Relaxed surfaces of AlLi2Pd (F-43m)

Miller indices refer to the conventional cell with roughly a = 6.0 Å. A slab's termination, or an adsorbate's site, needn't be the most stable one. Unless it was free, the lattice is the bulk crystal's, which may come from another functional.

A (111) slab (3 Al, 6 Li and 3 Pd atoms), relaxed in RPBE with the first 4 atoms held:
12
Lattice="4.3629 0 0 -2.1814 3.7784 0 0 0 24.0763" pbc="T T F"
Li 2.181 1.259 10.702
Pd 0 0 11.593
Al 0 2.519 12.483
Li 2.181 1.259 13.374
Li 0 2.519 7.013
Pd 2.181 1.259 8.207
Al 0 0 8.744
Li 0 2.519 9.765
Li 0 0 14.262
Pd 0 2.519 15.316
Al 2.181 1.259 15.921
Li 0 0 17.069

A (111) slab with CO added as an adsorbate (9 Al, 1 C, 18 Li, 1 O and 9 Pd atoms), relaxed in RPBE with the first 24 atoms held:
38
Lattice="0 7.5568 0 -6.5443 3.7784 0 0 0 24.0763" pbc="T T F"
Li 0 0 5.757
Li -2.181 3.778 5.757
Li -4.363 7.557 5.757
Al -2.181 1.259 6.906
Al -4.363 5.038 6.906
Al 0 5.038 6.906
Pd -4.363 2.519 7.511
Pd 0 2.519 7.511
Pd -2.181 6.297 7.511
Li 0 0 8.564
Li -2.181 3.778 8.564
Li -4.363 7.557 8.564
Li -2.181 1.259 9.452
Li -4.363 5.038 9.452
Li 0 5.038 9.452
Al -4.363 2.519 10.343
Al 0 2.519 10.343
Al -2.181 6.297 10.343
Pd 0 0 11.233
Pd -2.181 3.778 11.233
Pd -4.363 7.557 11.233
Li -2.181 1.259 12.124
Li -4.363 5.038 12.124
Li 0 5.038 12.124
Li -4.363 2.542 13.051
Li -6.525 6.286 13.051
Li -2.201 6.286 13.051
Al -6.542 3.78 14.014
Al -2.184 3.78 14.014
Al -4.363 7.554 14.014
Pd -2.181 1.259 14.567
Pd 0 5.038 14.567
Pd -4.363 5.038 14.885
Li -0.048 2.547 15.802
Li -2.133 6.325 15.802
Li -4.363 10.02 15.802
C -4.363 5.038 16.823
O -4.363 5.038 18

A (111) slab with CO added as an adsorbate (9 Al, 1 C, 18 Li, 1 O and 9 Pd atoms), relaxed in RPBE with the first 24 atoms held:
38
Lattice="0 7.5568 0 -6.5443 3.7784 0 0 0 24.0763" pbc="T T F"
Li 0 0 5.757
Li -2.181 3.778 5.757
Li -4.363 7.557 5.757
Al -2.181 1.259 6.906
Al -4.363 5.038 6.906
Al 0 5.038 6.906
Pd -4.363 2.519 7.511
Pd 0 2.519 7.511
Pd -2.181 6.297 7.511
Li 0 0 8.564
Li -2.181 3.778 8.564
Li -4.363 7.557 8.564
Li -2.181 1.259 9.452
Li -4.363 5.038 9.452
Li 0 5.038 9.452
Al -4.363 2.519 10.343
Al 0 2.519 10.343
Al -2.181 6.297 10.343
Pd 0 0 11.233
Pd -2.181 3.778 11.233
Pd -4.363 7.557 11.233
Li -2.181 1.259 12.124
Li -4.363 5.038 12.124
Li 0 5.038 12.124
Li -4.343 2.516 13.055
Li -0.039 2.498 13.074
Li -2.175 6.321 13.055
Al -6.534 3.781 14.025
Al -2.176 3.79 14.021
Al -4.385 7.546 13.982
Pd -4.353 5.043 14.578
Pd -6.537 8.825 14.578
Pd -2.179 1.264 14.808
Li -2.186 6.289 15.821
Li -4.373 10.079 15.823
Li -6.44 6.361 15.923
C -1.85 1.465 16.712
O -1.193 1.847 17.629
